Relaxed surfaces of Fe5Pt4Au (P4/nmm)

Miller indices refer to the conventional cell with roughly a = 2.8 Å, c = 37.0 Å. A slab's termination, or an adsorbate's site, needn't be the most stable one. Unless it was free, the lattice is the bulk crystal's, which may come from another functional.

A (001) slab (4 Au, 20 Fe and 16 Pt atoms), relaxed in r2SCAN:
40
Lattice="2.7459 0 0 0 2.7459 0 0 0 86.8747" pbc="T T F"
Au 0.686 0.686 7.141
Fe 2.059 2.059 9.071
Pt 0.686 0.686 10.904
Fe 2.059 2.059 12.766
Pt 0.686 0.686 14.621
Fe 2.059 2.059 16.472
Pt 0.686 0.686 18.32
Fe 2.059 2.059 20.178
Pt 0.686 0.686 22.063
Fe 2.059 2.059 23.858
Fe 0.686 0.686 25.515
Pt 2.059 2.059 27.308
Fe 0.686 0.686 29.194
Pt 2.059 2.059 31.052
Fe 0.686 0.686 32.9
Pt 2.059 2.059 34.751
Fe 0.686 0.686 36.605
Pt 2.059 2.059 38.463
Fe 0.686 0.686 40.299
Au 2.059 2.059 42.261
Au 0.686 0.686 44.614
Fe 2.059 2.059 46.575
Pt 0.686 0.686 48.412
Fe 2.059 2.059 50.269
Pt 0.686 0.686 52.124
Fe 2.059 2.059 53.975
Pt 0.686 0.686 55.823
Fe 2.059 2.059 57.681
Pt 0.686 0.686 59.566
Fe 2.059 2.059 61.36
Fe 0.686 0.686 63.017
Pt 2.059 2.059 64.811
Fe 0.686 0.686 66.696
Pt 2.059 2.059 68.554
Fe 0.686 0.686 70.403
Pt 2.059 2.059 72.254
Fe 0.686 0.686 74.108
Pt 2.059 2.059 75.97
Fe 0.686 0.686 77.803
Au 2.059 2.059 79.735
